Relaxed surfaces of SiF7P (P213)

Miller indices refer to the conventional cell with roughly a = 8.2 Å. A slab's termination, or an adsorbate's site, needn't be the most stable one. Unless it was free, the lattice is the bulk crystal's, which may come from another functional.

A (111) slab (84 F, 12 P and 12 Si atoms), relaxed in r2SCAN+rVV10 with the first 45 atoms held:
108
Lattice="11.3708 0 0 5.6854 9.8474 0 0 0 27.4483" pbc="T T F"
F 7.36 0.608 11.304
F 9.718 0.596 11.268
F 1.342 1.134 11.268
F 2.532 3.169 11.304
F 7.164 6.07 11.304
F 5.996 8.118 11.268
F 10.11 5.812 11.502
F 12.653 5.85 11.502
F 11.349 8.033 11.502
Si 11.371 6.565 12.034
P 5.685 3.282 12.698
F 5.707 1.921 13.496
F 4.496 3.944 13.496
F 6.853 3.982 13.496
F 11.371 6.565 13.592
F 2.843 1.56 13.707
F 8.598 1.682 13.707
F 11.153 1.676 13.729
F 9.892 3.884 13.694
F 5.615 6.606 13.707
F 14.432 6.625 13.694
F 15.714 8.82 13.729
F 7.246 9.198 13.729
F 9.789 9.186 13.694
F 12.871 4.123 14.003
F 8.506 6.486 14.003
F 12.735 9.085 14.003
Si 2.843 0.091 14.226
Si 9.87 2.416 14.226
Si 4.343 7.34 14.226
P 13.119 4.292 15.552
P 8.528 6.188 15.552
P 12.466 9.215 15.552
F 2.864 0.079 15.788
F 9.87 2.441 15.788
F 4.321 7.327 15.788
F 12.849 2.788 15.946
F 11.681 4.836 15.91
F 7.36 7.173 15.946
F 9.718 7.16 15.91
F 12.713 7.699 15.91
F 13.903 9.734 15.946
F 4.425 2.53 16.144
F 6.968 2.567 16.144
F 5.664 4.75 16.144
F 9.918 0.203 6.856
F 0.903 1.157 6.856
F 6.236 8.487 6.856
Si 0 0 7.386
P 11.371 6.565 8.053
F 11.373 5.202 8.846
F 10.189 7.245 8.846
F 12.55 7.248 8.846
F 0 0 8.946
F 3.048 0.083 8.942
F 5.587 0.083 8.919
F 9.775 2.598 8.942
F 8.506 4.797 8.919
F 2.963 4.967 8.919
F 4.233 7.166 8.942
F 4.314 2.291 9.022
F 7.23 2.59 9.022
F 5.513 4.966 9.022
F 12.683 2.556 9.387
F 7.243 7.433 9.387
F 14.186 9.706 9.387
Si 4.325 0.803 9.485
Si 8.513 3.345 9.485
Si 4.218 5.7 9.485
P 12.455 2.655 10.94
P 7.443 7.58 10.94
P 14.214 9.459 10.94
F 4.324 0.745 11.045
F 8.564 3.372 11.045
F 4.169 5.73 11.045
Si 5.685 3.282 16.676
P 0 0 17.532
F 5.685 3.282 18.235
F 4.262 0.597 18.299
F 1.172 0.695 18.329
F 10.183 0.668 18.329
F 11.273 3.343 18.31
F 8.723 3.392 18.299
F 4.072 5.858 18.299
F 14.21 8.091 18.31
F 8.629 8.261 18.31
F 5.701 8.485 18.329
F 10.021 5.572 18.411
F 12.906 5.893 18.411
F 11.185 8.23 18.411
F 7.171 0.844 18.634
F 2.83 3.215 18.634
F 7.055 5.789 18.634
Si 10.011 4.076 18.859
Si 14.206 6.632 18.859
Si 9.895 8.987 18.859
P 7.51 1.091 20.155
P 2.876 2.798 20.155
P 6.671 5.958 20.155
F 10.005 4.003 20.415
F 14.272 6.663 20.415
F 9.835 9.029 20.415
F 6.069 1.553 20.599
F 13.015 3.666 20.625
F 3.996 3.815 20.599
F 6.991 4.479 20.599
F 8.038 6.59 20.625
F 13.059 9.438 20.625

A (210) slab (84 F, 12 P and 12 Si atoms), relaxed in r2SCAN+rVV10:
108
Lattice="8.0404 0 0 0 17.9788 0 0 0 24.252" pbc="T T F"
F 1.946 3.43 6.815
F 3.894 16.812 6.809
F 0.372 7.796 6.885
F 2.145 12.464 6.955
F 5.975 6.286 7.641
F 3.862 11.002 7.646
F 1.968 15.354 7.599
F 0.067 1.942 7.673
F 7.833 10.832 7.812
F 4.352 1.809 7.853
Si 1.034 3.112 8.038
P 1.336 7.324 8.033
Si 2.915 16.53 7.987
P 2.883 12.062 8.28
F 3.903 13.271 8.311
F 2.055 17.807 8.264
F 0.168 4.373 8.368
F 1.903 8.753 8.399
F 4.193 4.695 8.492
F 7.708 13.749 8.496
F 6.104 9.155 8.629
F 5.898 0.243 8.681
P 6.722 14.966 8.69
Si 5.123 5.89 8.882
Si 6.96 10.396 9.028
P 5.272 1.62 9.119
F 0.258 7.25 9.181
F 1.905 2.731 9.271
F 4.24 7.095 9.338
F 7.782 15.967 9.3
F 3.728 16.176 9.272
F 6.032 11.576 9.45
F 4.164 1.03 10.076
F 6.042 5.458 10.067
F 6.107 14.49 10.061
F 7.893 10.009 10.221
F 0.207 0.722 10.502
F 3.911 9.752 10.481
F 1.943 14.301 10.517
F 2.131 5.314 10.611
F 7.85 3.588 11.342
F 3.792 3.792 11.309
F 2.068 8.169 11.26
F 0.134 12.695 11.303
F 5.953 17.084 11.315
P 1.248 0.137 11.533
F 4.274 12.576 11.502
Si 2.967 9.377 11.665
Si 1.044 13.892 11.726
F 1.883 1.519 11.956
P 2.795 4.829 11.957
F 2.073 10.608 12.019
F 3.828 6.016 12.091
F 0.138 15.101 12.125
F 4.159 15.463 12.127
F 6.093 1.978 12.233
F 7.848 6.57 12.161
P 6.815 7.756 12.295
F 5.903 11.067 12.296
Si 5.064 16.672 12.526
Si 6.987 3.208 12.587
F 0.254 0.009 12.75
P 5.268 12.448 12.719
F 7.813 8.793 12.943
F 3.83 8.997 12.91
F 1.933 13.48 12.937
F 4.154 17.869 12.949
F 6.088 4.416 12.992
F 6.151 7.271 13.641
F 5.963 16.263 13.735
F 7.932 2.833 13.771
F 4.227 11.863 13.75
F 3.873 2.577 14.031
F 2.022 7.127 14.186
F 0.144 11.555 14.176
F 2.087 16.074 14.191
F 2.011 1.009 14.802
F 0.22 5.491 14.914
F 5.925 9.854 14.981
F 7.748 14.388 14.981
F 3.762 14.597 14.952
F 4.278 5.335 15.071
P 1.252 10.965 15.133
Si 2.939 2.189 15.224
Si 1.103 6.695 15.37
F 2.084 3.43 15.623
F 1.878 12.342 15.571
P 2.702 15.597 15.562
F 0.173 7.89 15.76
F 3.688 16.815 15.756
F 5.923 3.832 15.853
F 4.188 8.212 15.884
F 7.924 17.293 15.941
P 6.904 0.523 15.972
F 6.076 12.757 15.988
P 5.357 5.261 16.219
Si 5.054 9.473 16.214
Si 6.935 14.034 16.265
F 3.813 1.753 16.44
F 0.332 10.776 16.399
F 7.882 1.583 16.606
F 1.955 6.299 16.611
F 4.087 10.644 16.579
F 5.988 15.21 16.653
F 6.165 0.121 17.297
F 4.392 4.789 17.367
F 5.966 9.155 17.437
F 7.915 13.752 17.443

A (111) slab (84 F, 12 P and 12 Si atoms), relaxed in r2SCAN+rVV10 with the first 49 atoms held:
108
Lattice="11.3708 0 0 5.6854 9.8474 0 0 0 27.5445" pbc="T T F"
F 1.168 0.7 11.304
F 10.181 0.662 11.304
F 5.707 8.486 11.304
F 5.685 3.282 11.4
F 4.207 0.602 11.502
F 8.746 3.342 11.502
F 11.3 3.323 11.515
F 10.029 5.538 11.538
F 4.103 5.903 11.502
F 12.931 5.916 11.538
F 14.213 8.125 11.515
F 8.598 8.247 11.515
F 11.153 8.241 11.538
F 7.186 0.841 11.811
F 2.821 3.204 11.811
F 7.05 5.803 11.811
Si 10.029 4.057 12.034
Si 14.213 6.656 12.034
Si 9.87 8.981 12.034
P 7.433 1.009 13.361
P 2.843 2.905 13.361
P 6.78 5.933 13.361
F 10.007 4.045 13.596
F 14.235 6.644 13.596
F 9.87 9.006 13.596
F 5.996 1.553 13.718
F 4.033 3.878 13.718
F 7.028 4.416 13.718
F 13.046 3.891 13.754
F 8.217 6.452 13.754
F 12.849 9.353 13.754
F 11.349 1.468 13.952
F 6.968 9.132 13.952
F 15.796 9.095 13.952
Si 0 0 14.485
P 11.371 6.565 15.148
F 11.393 5.204 15.946
F 10.181 7.226 15.946
F 12.539 7.265 15.946
F 0 0 16.042
F 3.061 0.06 16.144
F 9.789 2.621 16.144
F 4.207 7.167 16.144
F 5.615 0.041 16.157
F 4.343 2.256 16.18
F 7.246 2.634 16.18
F 8.528 4.842 16.157
F 2.913 4.964 16.157
F 5.467 4.958 16.18
F 11.063 1.667 6.825
F 15.766 8.747 6.825
F 7.283 9.28 6.825
F 8.507 1.643 6.864
F 2.855 1.658 6.864
F 9.753 3.852 6.876
F 5.694 6.546 6.864
F 14.529 6.52 6.876
F 9.83 9.323 6.876
F 12.809 4.189 7.187
F 8.594 6.507 7.187
F 12.709 8.999 7.187
Si 2.847 0.186 7.375
Si 9.787 2.373 7.375
Si 4.423 7.289 7.375
P 13.038 4.301 8.737
P 8.576 6.253 8.737
P 12.498 9.141 8.737
F 2.823 0.155 8.936
F 9.825 2.367 8.936
F 4.409 7.325 8.936
F 12.747 2.789 9.086
F 11.601 4.854 9.093
F 9.774 7.221 9.093
F 7.413 7.262 9.086
F 12.737 7.62 9.093
F 13.953 9.644 9.086
F 6.951 2.547 9.297
F 4.415 2.554 9.297
F 5.69 4.747 9.297
Si 5.685 3.282 9.842
P 0 0 10.505
F 12.741 2.486 16.422
F 7.154 7.418 16.422
F 14.218 9.791 16.422
Si 4.343 0.776 16.68
Si 8.527 3.373 16.68
Si 4.186 5.698 16.68
P 12.432 2.679 17.957
P 7.475 7.589 17.957
P 14.206 9.427 17.957
F 4.324 0.764 18.24
F 8.547 3.363 18.24
F 4.185 5.72 18.24
F 9.715 0.511 18.388
F 7.363 0.567 18.374
F 1.27 1.178 18.388
F 2.495 3.187 18.374
F 7.198 6.093 18.374
F 6.071 8.158 18.388
F 10.14 5.76 18.635
F 12.683 5.901 18.635
F 11.29 8.033 18.635
Si 11.371 6.565 19.159
P 5.685 3.282 19.794
F 6.233 2.034 20.579
F 4.33 3.432 20.579
F 6.492 4.381 20.579
F 11.371 6.565 20.716

A (100) slab (56 F, 8 P and 8 Si atoms), relaxed in r2SCAN+rVV10:
72
Lattice="8.0404 0 0 0 8.0404 0 0 0 29.5228" pbc="T T F"
F 1.933 0.127 6.844
F 0.102 1.898 6.807
F 2.197 4.187 6.86
F 3.888 5.831 6.878
Si 1.002 1.019 7.724
P 2.916 5.135 7.893
F 3.941 4.068 8.453
F 0.09 0.085 8.586
F 1.871 1.92 8.654
F 4.335 0.331 8.765
F 7.815 4.169 8.755
F 6.074 6.017 8.791
P 5.297 1.299 9.558
Si 6.972 5.104 9.679
F 4.203 1.894 10.527
F 7.933 5.977 10.545
F 5.863 0.221 10.563
F 6.089 4.234 10.628
F 2.078 7.86 10.841
F 1.876 3.759 10.919
F 3.887 6.076 10.895
F 0.186 2.115 10.981
Si 2.956 6.968 11.775
P 1.232 2.769 11.965
F 0.242 3.809 12.62
F 2.046 6.07 12.667
F 3.835 7.888 12.68
F 5.97 2.067 12.8
F 4.174 3.882 12.816
F 7.802 7.833 12.875
P 6.801 6.798 13.521
Si 5.071 2.962 13.704
F 7.828 6.151 14.529
F 6.141 7.798 14.548
F 4.155 2.066 14.596
F 5.964 3.855 14.623
F 1.944 0.165 14.9
F 0.135 1.954 14.927
F 2.121 4.262 14.975
F 3.808 5.909 14.994
Si 1.051 1.058 15.819
P 2.781 5.262 16.001
F 3.782 4.228 16.648
F 0.154 0.138 16.707
F 1.95 1.953 16.723
F 7.855 4.173 16.843
F 4.263 0.211 16.903
F 6.066 5.99 16.856
P 5.252 1.252 17.558
Si 6.976 5.093 17.748
F 4.206 1.905 18.542
F 5.896 0.262 18.603
F 7.907 5.985 18.628
F 6.098 4.2 18.682
F 2.069 7.826 18.895
F 0.183 2.126 18.996
F 1.843 3.799 18.96
F 3.913 6.084 18.977
Si 2.951 6.956 19.844
P 1.277 2.721 19.965
F 2.054 6.044 20.732
F 0.315 3.689 20.757
F 3.795 7.892 20.768
F 5.891 2.1 20.869
F 4.11 3.935 20.936
F 7.961 7.992 21.07
P 6.936 6.926 21.63
Si 5.023 3.001 21.799
F 7.908 6.229 22.645
F 4.122 2.123 22.715
F 5.953 3.894 22.679
F 6.217 7.874 22.663

A (211) slab (112 F, 16 P and 16 Si atoms), relaxed in r2SCAN+rVV10 with the first 66 atoms held:
144
Lattice="11.3708 0 0 0 13.9263 0 0 0 27.9717" pbc="T T F"
F 4.185 3.533 11.264
Si 10.029 8.672 11.425
F 7.164 3.806 11.529
F 10.029 10.233 11.45
F 4.103 10.59 11.538
F 1.282 3.533 11.642
F 10.11 3.497 11.63
F 1.56 10.59 11.576
P 7.433 5.356 11.659
F 7.05 10.392 11.796
P 5.685 0.714 11.914
F 5.996 5.749 12.178
F 5.707 13.091 12.213
P 2.843 7.143 12.291
Si 2.843 11.122 12.291
F 2.843 12.68 12.291
F 8.598 12.795 12.332
Si 0 4.03 12.383
F 11.349 5.591 12.37
F 11.153 12.781 12.351
F 4.496 1.071 12.887
F 6.853 1.107 12.9
F 10.007 8.139 12.893
F 1.675 7.941 12.991
F 4.033 7.941 12.953
F 9.892 0.949 13.054
F 7.028 8.449 13.132
Si 9.87 13.314 13.066
P 6.78 9.998 13.3
F 1.501 1.071 13.425
F 8.217 10.356 13.845
F 2.864 10.59 13.759
F 0 3.51 13.851
F 3.061 3.533 13.967
F 5.615 3.51 13.973
F 8.506 3.299 14.213
F 9.87 12.817 14.547
Si 4.343 4.03 14.707
F 4.343 5.591 14.733
F 9.789 5.947 14.821
F 1.478 13.091 14.812
P 1.748 0.714 14.942
F 7.246 5.947 14.859
F 4.425 12.781 14.912
F 6.968 12.817 14.925
F 1.364 5.749 15.079
P 0 9.998 15.197
F 0.311 1.107 15.46
F 0.022 8.449 15.495
P 8.528 2.501 15.574
Si 8.528 6.48 15.574
F 8.528 8.037 15.574
F 5.467 8.139 15.634
F 2.913 8.152 15.614
F 5.664 0.949 15.653
Si 5.685 13.314 15.665
F 9.718 3.299 16.235
F 4.321 3.497 16.175
F 1.168 10.392 16.182
F 10.181 10.356 16.169
F 7.36 3.299 16.273
Si 4.185 8.672 16.349
F 4.207 10.233 16.336
F 1.342 3.806 16.415
P 1.095 5.356 16.583
F 7.186 10.356 16.707
F 1.54 10.239 6.826
F 5.664 12.743 7.342
F 3.131 12.649 7.406
F 8.599 12.324 7.646
F 4.331 0.881 8.038
Si 4.398 13.251 8.094
F 9.775 1.3 8.244
F 1.296 8.332 8.187
F 7.232 1.261 8.254
F 6.893 8.079 8.261
F 4.35 8.167 8.306
P 1.596 9.871 8.351
F 1.325 1.057 8.499
P 0.05 5.33 8.602
F 0.122 10.316 8.714
F 8.483 3.389 8.897
Si 8.497 1.831 8.967
F 2.94 3.487 9.02
F 11.368 3.791 8.951
Si 5.655 8.651 9.015
F 5.699 10.213 8.953
F 5.486 3.428 9.079
P 8.575 11.723 9.098
F 10.21 5.77 9.515
F 1.197 5.712 9.615
F 4.428 12.79 9.586
F 4.24 5.554 9.718
F 7.41 12.622 9.669
F 9.766 12.587 9.675
Si 4.208 3.992 9.772
F 1.358 13.04 9.825
P 1.109 0.664 10.004
F 7.192 5.715 10.146
F 2.561 1.027 10.509
F 8.515 1.357 10.454
F 5.667 8.18 10.501
F 8.76 8.17 10.666
F 11.306 8.16 10.694
F 2.819 7.936 10.928
F 8.552 5.955 17.043
F 2.527 5.72 17.131
F 5.688 12.796 17.135
F 8.753 12.808 17.304
F 11.301 12.816 17.276
F 2.838 12.629 17.504
F 4.18 8.173 17.827
F 10.014 0.972 18.011
Si 10.036 13.336 18.024
F 1.539 1.327 18.148
F 4.075 1.335 18.099
F 7.152 8.464 18.121
F 10.076 8.16 18.171
P 7.47 10.009 18.218
F 7.062 1.123 18.336
F 1.245 8.113 18.356
P 5.719 5.325 18.619
F 2.815 3.435 18.836
F 6.068 10.442 18.788
P 2.854 11.776 18.83
Si 2.819 1.876 18.855
F 8.693 3.618 18.868
F 11.332 10.236 18.933
F 5.729 3.79 18.996
Si 11.302 8.675 18.988
F 11.227 3.449 19.161
F 4.056 12.521 19.526
F 10.045 12.838 19.5
F 10.07 5.665 19.555
F 4.536 5.75 19.559
F 6.894 5.763 19.576
F 1.704 12.557 19.574
Si 9.917 4.117 19.693
P 6.699 0.793 19.836
F 7.041 13.181 19.779
F 2.848 1.384 20.333
F 8.068 1.262 20.467
F 11.195 8.221 20.473
F 9.723 3.75 21.194

A (221) slab (112 F, 16 P and 16 Si atoms), relaxed in r2SCAN+rVV10 with the first 60 atoms held:
144
Lattice="11.3708 0 0 5.6854 17.0562 0 0 0 26.1201" pbc="T T F"
F 4.207 4.058 10.849
F 4.425 12.897 10.896
F 6.968 12.933 10.885
F 7.186 4.372 11.082
F 11.393 2.115 11.193
P 6.78 9.693 11.187
F 14.235 10.441 11.22
Si 5.685 13.766 11.203
F 8.217 10.3 11.425
F 8.528 1.825 11.495
F 2.913 1.942 11.461
F 5.467 1.942 11.485
Si 4.185 2.79 11.761
F 10.007 7.941 11.927
F 7.028 8.331 11.944
P 2.843 6.78 12.011
F 4.033 7.813 12.09
F 13.046 7.835 12.122
F 15.474 16.74 12.087
F 12.931 16.762 12.117
F 10.029 16.398 12.22
Si 8.528 0.553 12.394
F 7.05 16.727 12.412
P 7.433 4.956 12.527
F 5.996 5.577 12.723
P 11.371 10.788 12.735
F 5.685 14.19 12.702
F 8.746 14.275 12.784
F 11.3 14.26 12.801
F 11.349 5.558 12.971
F 14.191 14.226 13.119
Si 10.029 15.108 13.101
F 4.185 3.239 13.257
F 7.164 3.615 13.315
F 10.181 11.642 13.323
F 12.539 11.679 13.312
F 4.207 11.638 13.53
F 10.11 3.421 13.576
F 1.282 3.457 13.566
F 7.186 11.952 13.762
P 1.095 0.218 13.867
F 8.55 0.966 13.9
Si 11.371 4.29 13.883
F 11.393 9.695 13.873
F 2.532 0.824 14.105
F 14.284 9.523 14.142
F 8.528 9.405 14.175
F 5.467 9.523 14.165
Si 4.185 10.37 14.441
F 10.007 15.521 14.607
F 7.028 15.912 14.624
P 14.213 14.361 14.691
F 7.246 7.286 14.797
F 9.789 7.264 14.767
F 13.046 15.416 14.802
F 15.403 15.394 14.77
F 4.343 6.922 14.9
F 12.735 7.251 15.092
Si 8.528 8.133 15.074
P 7.433 12.536 15.207
F 10.25 1.289 6.874
F 6.767 1.721 7.106
F 14.487 16.292 7.311
P 5.684 12.659 7.374
F 5.648 16.111 7.404
F 5.798 7.49 7.585
F 8.603 16.204 7.67
Si 15.8 17.037 7.708
F 6.864 13.534 7.948
F 15.873 13.531 7.947
F 4.338 5.478 8.126
F 6.869 5.26 8.154
F 9.855 13.536 8.162
F 12.906 13.946 8.377
Si 5.67 6.213 8.469
F 5.686 11.567 8.511
P 6.768 2.141 8.623
F 8.258 2.659 8.674
F 8.63 11.377 8.702
F 14.19 11.276 8.794
F 11.177 11.442 8.754
Si 9.876 12.251 9.046
F 10.065 0.328 9.23
F 1.719 0.457 9.231
F 7.056 0.704 9.217
P 8.558 16.431 9.221
F 4.081 0.392 9.3
F 4.067 9.145 9.386
F 10.025 8.848 9.548
F 12.896 9.183 9.457
F 7.044 9.152 9.733
Si 14.185 10.019 9.717
P 13.108 14.485 9.839
P 11.369 3.185 10.034
F 5.69 6.601 9.979
F 11.659 15.092 10.012
F 8.752 6.711 10.081
F 11.291 6.701 10.085
F 5.668 15.032 10.289
F 2.819 6.64 10.444
Si 10.027 7.551 10.415
F 10.196 4.066 10.619
F 12.556 4.073 10.581
F 9.85 12.664 10.552
F 12.826 13.125 10.59
F 5.58 4.748 15.432
F 11.37 4.708 15.385
F 3.028 4.813 15.412
F 6.001 13.158 15.409
P 5.678 1.335 15.615
F 11.387 13.171 15.619
F 8.521 4.759 15.765
Si 4.325 5.616 15.755
F 4.178 10.813 15.935
F 7.172 11.205 16.007
F 9.912 2.067 16.18
F 4.495 2.188 16.223
F 6.858 2.201 16.21
F 12.665 11.062 16.236
F 1.476 2.43 16.419
F 10.123 11.1 16.4
P 12.423 7.827 16.526
F 8.549 8.55 16.575
Si 11.424 11.945 16.584
F 5.69 0.213 16.718
F 13.86 8.408 16.815
F 8.536 16.848 16.838
F 14.314 17.017 16.873
F 16.856 17.052 16.956
Si 9.878 0.85 17.157
P 8.557 4.768 17.343
F 4.321 5.979 17.27
F 12.61 6.479 17.322
F 9.76 14.681 17.438
F 9.668 5.874 17.503
F 7.317 5.721 17.554
F 7.234 14.778 17.588
P 1.817 3.094 17.81
Si 8.546 15.604 17.777
F 11.739 3.637 18.118
F 11.538 12.421 18.062
F 9.818 1.358 18.629
F 1.707 1.779 18.676
F 8.656 16.073 19.259

A (311) slab (140 F, 20 P and 20 Si atoms), relaxed in r2SCAN+rVV10 with the first 83 atoms held:
180
Lattice="11.3708 0 0 5.6854 18.8563 0 0 0 27.8275" pbc="T T F"
Si 5.685 7.666 11.197
F 8.55 0.173 11.27
F 4.207 4.516 11.322
F 11.681 9.396 11.295
F 8.217 18.784 11.314
F 4.343 13.937 11.359
F 5.664 9.206 11.457
F 7.246 14.266 11.545
F 9.789 14.273 11.508
P 8.528 10.749 11.649
F 7.186 4.572 11.709
F 12.735 14.033 11.727
Si 8.528 14.666 12.342
F 4.185 2.229 12.434
F 9.718 11.419 12.439
F 4.321 11.624 12.415
F 7.36 11.412 12.477
F 5.685 6.899 12.553
F 8.528 16.2 12.613
F 11.393 16.619 12.607
P 11.371 18.196 12.583
F 7.164 2.452 12.742
F 8.746 6.901 12.671
F 11.3 6.878 12.673
F 12.713 11.887 12.704
F 5.467 16.29 12.69
F 14.284 16.306 12.673
F 10.11 2.13 12.787
F 1.282 2.163 12.806
F 2.821 6.628 12.872
P 7.433 3.955 13.14
P 12.466 13.384 13.14
Si 10.029 7.262 13.486
Si 15.556 16.69 13.486
Si 11.371 2.524 13.621
F 10.181 18.379 13.603
F 12.539 18.412 13.622
F 5.996 4.253 13.719
F 13.903 13.641 13.738
F 8.55 13.886 13.695
F 15.577 18.23 13.746
F 10.029 8.795 13.783
F 11.349 4.063 13.881
F 4.103 9.13 13.932
F 12.931 9.124 13.969
P 2.843 5.606 14.073
F 7.186 18.285 14.133
F 7.05 8.891 14.152
F 10.007 6.482 14.839
Si 14.213 9.524 14.766
F 4.033 6.276 14.864
F 13.046 6.27 14.901
F 15.556 15.943 14.858
F 11.371 1.757 14.977
F 14.213 11.057 15.037
F 5.707 11.476 15.031
P 5.685 13.053 15.007
F 5.615 1.735 15.097
F 3.061 1.759 15.095
F 7.028 6.745 15.129
F 11.153 11.147 15.114
F 8.598 11.164 15.097
F 10.11 15.844 15.212
F 12.653 15.877 15.23
F 7.164 16.166 15.166
F 8.506 1.486 15.296
P 6.78 8.241 15.564
P 7.433 17.669 15.564
Si 4.343 2.119 15.911
Si 9.87 11.547 15.911
F 4.496 13.236 16.027
F 6.853 13.27 16.046
Si 11.371 16.237 16.046
F 2.864 8.744 16.119
F 5.996 17.967 16.143
F 4.343 3.652 16.207
F 8.217 8.499 16.162
F 9.892 13.087 16.17
F 11.349 17.777 16.305
F 7.246 3.981 16.393
F 9.789 3.988 16.356
P 8.528 0.463 16.498
F 12.871 13.143 16.557
F 7.241 14.758 6.817
F 7.019 5.464 6.869
P 5.807 9.639 7.662
F 7.197 3.29 7.762
F 11.116 7.632 7.784
F 8.582 7.812 7.759
F 5.634 8.077 7.781
F 12.577 12.371 7.837
F 6.998 12.645 7.831
F 8.807 17.062 7.812
F 11.34 17.168 7.77
F 10.036 12.49 7.906
F 14.274 16.669 7.974
P 6.967 4.763 8.274
P 7.292 14.135 8.257
F 4.53 10.027 8.506
Si 9.873 8.137 8.575
Si 10.072 17.526 8.601
F 8.462 5.056 8.697
Si 11.349 12.816 8.687
F 5.815 14.506 8.685
F 4.316 0.21 8.838
F 9.969 9.685 8.773
F 6.86 9.804 8.827
F 11.414 14.363 8.908
F 7.203 0.531 9.141
F 9.748 0.589 9.062
F 1.328 0.313 9.318
F 12.918 9.685 9.303
P 14.264 15.816 9.294
Si 8.491 0.947 9.915
F 9.823 7.447 9.974
F 13.098 16.591 10.023
F 15.455 16.57 10.01
F 10.101 16.795 9.982
F 11.348 2.959 10.115
F 11.356 12.082 10.061
F 8.478 2.483 10.189
F 2.923 2.612 10.229
P 11.354 4.537 10.163
F 14.464 12.036 10.221
F 5.468 2.571 10.264
F 12.847 7.578 10.342
F 5.64 12.034 10.266
F 7.048 17.017 10.268
F 4.42 7.286 10.367
F 6.966 7.3 10.383
F 8.507 11.767 10.445
P 13.125 9.076 10.742
P 6.779 18.507 10.723
Si 4.188 2.975 11.063
Si 4.355 12.405 11.064
F 10.176 4.694 11.2
F 12.536 4.686 11.199
F 1.373 3.765 16.542
Si 8.527 4.401 17.183
F 7.366 1.119 17.337
F 9.718 1.126 17.288
F 4.322 1.343 17.263
F 9.867 10.8 17.28
F 8.526 5.943 17.418
F 11.383 15.48 17.406
F 3.013 6.11 17.508
F 1.363 1.651 17.591
P 11.407 7.843 17.562
F 4.397 10.699 17.605
F 12.828 11.026 17.607
F 5.551 15.474 17.559
F 14.367 15.493 17.624
F 11.423 6.265 17.67
F 8.501 15.271 17.732
F 5.549 5.895 17.757
F 6.937 10.667 17.78
P 1.047 3.154 17.96
P 13.178 12.522 17.972
Si 4.24 6.454 18.405
Si 15.672 15.867 18.403
F 4.39 8.002 18.544
Si 5.616 11.081 18.503
F 2.439 3.482 18.625
F 8.547 3.678 18.563
F 10.227 8.097 18.565
F 12.585 8.113 18.577
F 11.799 12.872 18.645
F 5.613 12.627 18.731
F 15.664 17.405 18.669
F 9.819 17.736 18.803
P 8.492 14.175 18.868
F 7.271 17.787 18.865
Si 8.575 18.144 19.65
F 9.704 14.737 19.695
F 7.353 14.825 19.746
F 4.051 5.824 19.817
F 15.68 15.108 19.764
F 2.916 0.819 19.945
F 5.521 10.365 19.881
F 8.587 17.366 21.001

A (110) slab (56 F, 8 P and 8 Si atoms), relaxed in r2SCAN+rVV10 with the first 26 atoms held:
72
Lattice="8.0404 0 0 0 11.3708 0 0 0 25.7439" pbc="T T F"
F 5.972 2.821 11.232
F 1.96 0 11.38
F 2.068 8.31 11.429
F 2.06 5.756 11.451
Si 2.959 7.028 11.451
F 5.907 8.839 11.473
P 5.256 10.276 11.451
F 2.133 2.865 11.761
P 6.804 5.685 12.545
F 4.224 10.029 12.618
F 3.85 7.049 12.733
F 7.836 4.518 12.793
F 7.805 6.875 12.815
F 3.785 1.653 12.929
F 7.871 1.479 13.011
F 3.816 4.011 12.951
F 0.204 9.87 13.125
P 2.784 2.843 13.198
F 6.154 5.663 13.983
F 6.088 0.218 14.315
Si 6.979 1.5 14.293
F 6.08 2.772 14.293
P 1.236 9.623 14.293
F 1.887 11.06 14.271
F 5.981 8.528 14.364
F 1.952 5.707 14.512
F 6.967 10.268 6.493
P 6.418 0.317 6.893
F 7.818 1.001 7.135
F 7.898 7.335 7.334
F 0.317 3.997 7.434
F 6.105 11.36 8.405
F 6.132 5.902 8.48
F 1.842 5.388 8.568
Si 6.958 7.223 8.573
F 5.99 8.444 8.594
F 5.938 2.844 8.663
P 1.276 3.92 8.679
F 2.024 0.014 8.823
F 0.19 4.218 9.784
F 7.821 7.194 9.874
F 4.113 1.644 9.952
Si 5.072 2.876 9.961
F 4.228 4.189 9.987
F 0.198 10.098 10.027
Si 1.102 0.002 10.079
F 0.184 1.268 10.065
F 3.878 7.022 10.19
F 4.254 10.015 10.264
F 0.234 9.884 15.479
F 7.898 1.506 15.554
F 4.204 7.26 15.679
Si 5.122 8.526 15.665
F 4.219 9.801 15.717
F 0.208 4.339 15.757
Si 1.052 5.652 15.783
F 0.093 6.884 15.792
F 3.801 1.334 15.87
F 4.21 4.31 15.96
F 6.044 8.514 16.921
P 5.296 4.608 17.065
F 1.918 5.684 17.081
F 1.97 0.084 17.15
Si 2.938 1.305 17.171
F 5.862 3.14 17.176
F 2.112 2.626 17.264
F 2.084 8.539 17.339
F 4.337 4.531 18.31
F 3.878 1.193 18.41
F 3.798 7.527 18.609
P 2.398 8.211 18.851
F 2.947 9.63 19.25
